Relaxed structures from a DFT study of the step H2Se(g) → SeH* + H* (at the two atoms of one dimer (bare Si and bare Si)) on otherwise Cl-covered Si(001)-2×1

They can include metastable forms, forms that only their symmetry keeps from distorting, and reference structures, such as a clean host or a free molecule. Many lattices were held, and may come from another functional. Learned potentials proposed many of the starting structures, and made any amorphous part.

A slab (14 Cl, 34 H, 1 Se and 112 Si atoms), relaxed in r2SCAN+rVV10 with the first 64 atoms held:
161
Lattice="15.3748 0 0 0 15.3748 0 0 0 21" pbc="T T F"
H 1.922 0.789 4.75
H 5.766 0.789 4.75
H 9.609 0.789 4.75
H 13.453 0.789 4.75
H 1.922 3.055 4.75
H 5.766 3.055 4.75
H 9.609 3.055 4.75
H 13.453 3.055 4.75
H 1.922 4.633 4.75
H 5.766 4.633 4.75
H 9.609 4.633 4.75
H 13.453 4.633 4.75
H 1.922 6.899 4.75
H 5.766 6.899 4.75
H 9.609 6.899 4.75
H 13.453 6.899 4.75
H 1.922 8.476 4.75
H 5.766 8.476 4.75
H 9.609 8.476 4.75
H 13.453 8.476 4.75
H 1.922 10.742 4.75
H 5.766 10.742 4.75
H 9.609 10.742 4.75
H 13.453 10.742 4.75
H 1.922 12.32 4.75
H 5.766 12.32 4.75
H 9.609 12.32 4.75
H 13.453 12.32 4.75
H 1.922 14.586 4.75
H 5.766 14.586 4.75
H 9.609 14.586 4.75
H 13.453 14.586 4.75
Si 1.922 1.922 5.718
Si 5.766 1.922 5.718
Si 9.609 1.922 5.718
Si 13.453 1.922 5.718
Si 1.922 5.766 5.718
Si 5.766 5.766 5.718
Si 9.609 5.766 5.718
Si 13.453 5.766 5.718
Si 1.922 9.609 5.718
Si 5.766 9.609 5.718
Si 9.609 9.609 5.718
Si 13.453 9.609 5.718
Si 1.922 13.453 5.718
Si 5.766 13.453 5.718
Si 9.609 13.453 5.718
Si 13.453 13.453 5.718
Si 0 1.922 7.077
Si 3.844 1.922 7.077
Si 7.687 1.922 7.077
Si 11.531 1.922 7.077
Si 0 5.766 7.077
Si 3.844 5.766 7.077
Si 7.687 5.766 7.077
Si 11.531 5.766 7.077
Si 0 9.609 7.077
Si 3.844 9.609 7.077
Si 7.687 9.609 7.077
Si 11.531 9.609 7.077
Si 0 13.453 7.077
Si 3.844 13.453 7.077
Si 7.687 13.453 7.077
Si 11.531 13.453 7.077
Si 3.874 0 8.432
Si 7.659 0 8.434
Si 11.563 0 8.432
Si 15.345 0 8.433
Si 3.877 3.844 8.434
Si 7.656 3.844 8.434
Si 11.561 3.842 8.43
Si 15.345 3.844 8.434
Si 3.875 7.687 8.434
Si 7.655 7.687 8.433
Si 11.56 7.688 8.432
Si 15.344 7.687 8.433
Si 3.876 11.53 8.434
Si 7.655 11.531 8.434
Si 11.559 11.532 8.432
Si 15.344 11.531 8.433
Si 1.923 0 9.712
Si 9.613 0 9.713
Si 1.924 3.844 9.712
Si 9.61 3.842 9.708
Si 1.922 7.687 9.712
Si 9.607 7.688 9.711
Si 1.923 11.531 9.711
Si 9.607 11.53 9.712
Si 5.766 0.001 9.866
Si 13.453 0 9.867
Si 5.766 3.849 9.873
Si 13.451 3.842 9.864
Si 5.765 7.687 9.87
Si 13.452 7.687 9.864
Si 5.766 11.526 9.873
Si 13.45 11.533 9.863
Si 1.924 1.922 11.033
Si 9.614 1.923 11.034
Si 1.926 5.766 11.034
Si 9.615 5.762 11.024
Si 1.924 9.609 11.033
Si 9.607 9.611 11.032
Si 1.923 13.453 11.032
Si 9.614 13.452 11.033
Si 5.765 1.922 11.263
Si 13.453 1.922 11.263
Si 5.769 5.773 11.276
Si 13.445 5.763 11.257
Si 5.766 9.603 11.276
Si 13.445 9.612 11.256
Si 5.764 13.453 11.262
Si 13.453 13.453 11.263
Si 0.094 1.922 12.511
Si 3.751 1.923 12.515
Si 7.782 1.921 12.509
Si 11.441 1.924 12.52
Si 0.086 5.759 12.499
Si 3.749 5.773 12.528
Si 7.797 5.776 12.509
Si 11.433 5.778 12.509
Si 0.085 9.616 12.499
Si 3.746 9.602 12.525
Si 7.786 9.59 12.524
Si 11.433 9.593 12.509
Si 0.094 13.453 12.512
Si 3.75 13.453 12.514
Si 7.782 13.456 12.508
Si 11.441 13.451 12.519
Si 0.712 0 13.724
Si 3.13 0 13.726
Si 8.401 0.001 13.724
Si 10.82 0 13.728
Si 0.71 3.845 13.722
Si 3.129 3.844 13.727
Si 8.403 3.846 13.712
Si 10.821 3.855 13.718
Si 0.677 7.687 13.704
Si 3.092 7.688 13.741
Si 10.826 7.686 13.747
Si 0.71 11.53 13.723
Si 3.13 11.531 13.725
Si 8.404 11.531 13.707
Si 10.822 11.518 13.715
Si 8.413 7.678 13.759
H 11.363 7.687 15.135
Cl 7.689 3.852 15.646
Cl 15.286 7.688 15.617
Cl 0.006 0 15.656
Cl 3.83 -0.001 15.661
Cl 7.695 0.007 15.657
Cl 0.005 3.845 15.655
Cl 3.827 3.841 15.663
Cl 11.513 3.898 15.659
Cl 3.687 7.693 15.708
Cl 0.006 11.528 15.656
Cl 3.837 11.534 15.659
Cl 11.505 11.472 15.659
Cl 7.709 11.569 15.657
Cl 11.516 15.373 15.664
Se 7.522 7.52 15.855
H 7.692 8.962 16.103

A slab (14 Cl, 34 H, 1 Se and 112 Si atoms), relaxed in rev-vdW-DF2 with the first 64 atoms held:
161
Lattice="15.3748 0 0 0 15.3748 0 0 0 21" pbc="T T F"
H 1.922 0.789 4.75
H 5.766 0.789 4.75
H 9.609 0.789 4.75
H 13.453 0.789 4.75
H 1.922 3.055 4.75
H 5.766 3.055 4.75
H 9.609 3.055 4.75
H 13.453 3.055 4.75
H 1.922 4.633 4.75
H 5.766 4.633 4.75
H 9.609 4.633 4.75
H 13.453 4.633 4.75
H 1.922 6.899 4.75
H 5.766 6.899 4.75
H 9.609 6.899 4.75
H 13.453 6.899 4.75
H 1.922 8.476 4.75
H 5.766 8.476 4.75
H 9.609 8.476 4.75
H 13.453 8.476 4.75
H 1.922 10.742 4.75
H 5.766 10.742 4.75
H 9.609 10.742 4.75
H 13.453 10.742 4.75
H 1.922 12.32 4.75
H 5.766 12.32 4.75
H 9.609 12.32 4.75
H 13.453 12.32 4.75
H 1.922 14.586 4.75
H 5.766 14.586 4.75
H 9.609 14.586 4.75
H 13.453 14.586 4.75
Si 1.922 1.922 5.718
Si 5.766 1.922 5.718
Si 9.609 1.922 5.718
Si 13.453 1.922 5.718
Si 1.922 5.766 5.718
Si 5.766 5.766 5.718
Si 9.609 5.766 5.718
Si 13.453 5.766 5.718
Si 1.922 9.609 5.718
Si 5.766 9.609 5.718
Si 9.609 9.609 5.718
Si 13.453 9.609 5.718
Si 1.922 13.453 5.718
Si 5.766 13.453 5.718
Si 9.609 13.453 5.718
Si 13.453 13.453 5.718
Si 0 1.922 7.077
Si 3.844 1.922 7.077
Si 7.687 1.922 7.077
Si 11.531 1.922 7.077
Si 0 5.766 7.077
Si 3.844 5.766 7.077
Si 7.687 5.766 7.077
Si 11.531 5.766 7.077
Si 0 9.609 7.077
Si 3.844 9.609 7.077
Si 7.687 9.609 7.077
Si 11.531 9.609 7.077
Si 0 13.453 7.077
Si 3.844 13.453 7.077
Si 7.687 13.453 7.077
Si 11.531 13.453 7.077
Si 3.874 0 8.444
Si 7.66 0 8.445
Si 11.562 0 8.444
Si 15.345 0 8.445
Si 3.876 3.844 8.446
Si 7.656 3.844 8.446
Si 11.56 3.842 8.441
Si 15.346 3.844 8.445
Si 3.874 7.688 8.445
Si 7.656 7.687 8.444
Si 11.559 7.688 8.443
Si 15.345 7.687 8.444
Si 3.876 11.53 8.446
Si 7.655 11.531 8.446
Si 11.557 11.532 8.442
Si 15.345 11.531 8.444
Si 1.922 0 9.735
Si 9.612 0 9.737
Si 1.924 3.845 9.735
Si 9.61 3.841 9.731
Si 1.922 7.687 9.735
Si 9.607 7.688 9.733
Si 1.923 11.531 9.735
Si 9.607 11.53 9.736
Si 5.766 0 9.884
Si 13.453 0 9.886
Si 13.45 3.841 9.88
Si 5.766 3.85 9.893
Si 5.764 7.688 9.888
Si 13.452 7.687 9.881
Si 5.766 11.524 9.894
Si 13.449 11.533 9.88
Si 1.923 1.922 11.067
Si 9.614 1.923 11.068
Si 1.927 5.766 11.069
Si 9.616 5.762 11.057
Si 1.924 9.609 11.068
Si 9.607 9.61 11.067
Si 1.923 13.453 11.067
Si 9.614 13.452 11.067
Si 5.766 1.922 11.289
Si 13.453 1.922 11.289
Si 5.768 5.774 11.303
Si 13.444 5.762 11.28
Si 5.766 9.601 11.305
Si 13.443 9.612 11.279
Si 5.765 13.453 11.288
Si 13.453 13.452 11.288
Si 0.08 5.757 12.536
Si 7.794 5.779 12.548
Si 11.438 5.782 12.549
Si 0.078 9.617 12.537
Si 11.438 9.591 12.549
Si 7.777 13.455 12.549
Si 0.089 1.922 12.552
Si 3.756 1.923 12.555
Si 7.777 1.92 12.551
Si 11.446 1.925 12.56
Si 3.753 5.775 12.57
Si 3.75 9.6 12.568
Si 7.783 9.586 12.566
Si 0.088 13.453 12.553
Si 3.756 13.453 12.555
Si 11.447 13.451 12.559
Si 0.708 0 13.773
Si 3.135 0.001 13.774
Si 8.398 0 13.774
Si 10.824 0 13.776
Si 0.707 3.845 13.771
Si 3.134 3.845 13.775
Si 8.399 3.849 13.757
Si 10.825 3.857 13.765
Si 0.663 7.687 13.75
Si 3.088 7.688 13.794
Si 8.413 7.676 13.814
Si 10.835 7.687 13.803
Si 0.707 11.529 13.771
Si 3.133 11.531 13.774
Si 8.401 11.528 13.755
Si 10.827 11.517 13.762
H 11.385 7.687 15.199
Cl 3.848 0.001 15.722
Cl 7.683 0.005 15.721
Cl 11.535 -0.001 15.725
Cl 15.369 -0.001 15.721
Cl 3.846 3.841 15.724
Cl 15.369 3.846 15.719
Cl 7.673 3.862 15.707
Cl 11.528 3.906 15.719
Cl 15.239 7.686 15.669
Cl 3.849 11.534 15.722
Cl 11.524 11.468 15.719
Cl 15.368 11.527 15.719
Cl 7.695 11.57 15.72
Cl 3.686 7.693 15.778
Se 7.499 7.51 15.921
H 7.651 8.975 16.156

A slab (14 Cl, 34 H, 1 Se and 112 Si atoms), relaxed in PBEsol with the first 64 atoms held:
161
Lattice="15.3748 0 0 0 15.3748 0 0 0 21" pbc="T T F"
H 1.922 0.789 4.75
H 5.766 0.789 4.75
H 9.609 0.789 4.75
H 13.453 0.789 4.75
H 1.922 3.055 4.75
H 5.766 3.055 4.75
H 9.609 3.055 4.75
H 13.453 3.055 4.75
H 1.922 4.633 4.75
H 5.766 4.633 4.75
H 9.609 4.633 4.75
H 13.453 4.633 4.75
H 1.922 6.899 4.75
H 5.766 6.899 4.75
H 9.609 6.899 4.75
H 13.453 6.899 4.75
H 1.922 8.476 4.75
H 5.766 8.476 4.75
H 9.609 8.476 4.75
H 13.453 8.476 4.75
H 1.922 10.742 4.75
H 5.766 10.742 4.75
H 9.609 10.742 4.75
H 13.453 10.742 4.75
H 1.922 12.32 4.75
H 5.766 12.32 4.75
H 9.609 12.32 4.75
H 13.453 12.32 4.75
H 1.922 14.586 4.75
H 5.766 14.586 4.75
H 9.609 14.586 4.75
H 13.453 14.586 4.75
Si 1.922 1.922 5.718
Si 5.766 1.922 5.718
Si 9.609 1.922 5.718
Si 13.453 1.922 5.718
Si 1.922 5.766 5.718
Si 5.766 5.766 5.718
Si 9.609 5.766 5.718
Si 13.453 5.766 5.718
Si 1.922 9.609 5.718
Si 5.766 9.609 5.718
Si 9.609 9.609 5.718
Si 13.453 9.609 5.718
Si 1.922 13.453 5.718
Si 5.766 13.453 5.718
Si 9.609 13.453 5.718
Si 13.453 13.453 5.718
Si 0 1.922 7.077
Si 3.844 1.922 7.077
Si 7.687 1.922 7.077
Si 11.531 1.922 7.077
Si 0 5.766 7.077
Si 3.844 5.766 7.077
Si 7.687 5.766 7.077
Si 11.531 5.766 7.077
Si 0 9.609 7.077
Si 3.844 9.609 7.077
Si 7.687 9.609 7.077
Si 11.531 9.609 7.077
Si 0 13.453 7.077
Si 3.844 13.453 7.077
Si 7.687 13.453 7.077
Si 11.531 13.453 7.077
Si 3.876 0 8.433
Si 7.659 0 8.434
Si 11.563 0 8.433
Si 15.343 0 8.433
Si 3.877 3.844 8.434
Si 7.654 3.843 8.432
Si 11.562 3.842 8.43
Si 15.344 3.844 8.433
Si 3.875 7.687 8.432
Si 7.654 7.687 8.432
Si 11.562 7.688 8.431
Si 15.344 7.687 8.432
Si 3.877 11.53 8.434
Si 7.654 11.532 8.433
Si 11.56 11.532 8.431
Si 15.343 11.531 8.433
Si 1.922 0 9.711
Si 9.612 0 9.717
Si 1.923 3.845 9.712
Si 9.609 3.84 9.707
Si 1.922 7.687 9.712
Si 9.608 7.688 9.708
Si 1.923 11.53 9.711
Si 9.607 11.533 9.71
Si 5.767 0 9.866
Si 13.453 0 9.867
Si 5.766 3.847 9.87
Si 13.451 3.842 9.863
Si 5.764 7.687 9.866
Si 13.453 7.687 9.861
Si 5.766 11.527 9.87
Si 13.45 11.532 9.862
Si 1.923 1.922 11.036
Si 9.613 1.923 11.04
Si 1.926 5.766 11.037
Si 9.614 5.761 11.023
Si 1.923 9.609 11.036
Si 9.608 9.612 11.029
Si 1.922 13.453 11.035
Si 9.613 13.451 11.04
Si 5.766 1.922 11.26
Si 13.452 1.922 11.26
Si 5.769 5.771 11.267
Si 13.446 5.764 11.253
Si 5.766 9.603 11.267
Si 13.446 9.61 11.251
Si 5.765 13.452 11.259
Si 13.453 13.452 11.26
Si 0.09 1.922 12.511
Si 3.754 1.923 12.512
Si 7.778 1.921 12.514
Si 11.445 1.926 12.521
Si 0.083 5.76 12.5
Si 3.754 5.771 12.522
Si 7.792 5.778 12.503
Si 11.435 5.781 12.503
Si 0.082 9.614 12.5
Si 3.751 9.603 12.519
Si 7.784 9.585 12.513
Si 11.435 9.591 12.502
Si 11.445 13.45 12.52
Si 0.09 13.453 12.511
Si 3.753 13.453 12.512
Si 7.777 13.453 12.512
Si 0.715 0 13.72
Si 3.128 0 13.721
Si 8.405 -0.001 13.723
Si 10.819 0 13.724
Si 0.714 3.845 13.719
Si 3.128 3.845 13.721
Si 8.405 3.852 13.705
Si 10.818 3.86 13.712
Si 0.689 7.687 13.703
Si 3.1 7.688 13.73
Si 10.816 7.686 13.735
Si 0.712 11.529 13.718
Si 3.127 11.53 13.719
Si 8.408 11.519 13.698
Si 10.821 11.513 13.709
Si 8.41 7.677 13.754
H 11.354 7.687 15.137
Cl 15.332 7.686 15.635
Cl 0.024 0 15.664
Cl 3.819 0 15.664
Cl 7.714 -0.001 15.667
Cl 11.506 -0.001 15.669
Cl 0.022 3.848 15.662
Cl 3.817 3.841 15.665
Cl 7.709 3.886 15.653
Cl 11.493 3.909 15.663
Cl 3.712 7.694 15.698
Cl 0.02 11.526 15.661
Cl 3.819 11.535 15.663
Cl 7.727 11.522 15.662
Cl 11.49 11.463 15.663
Se 7.528 7.549 15.858
H 7.664 9.024 16.032
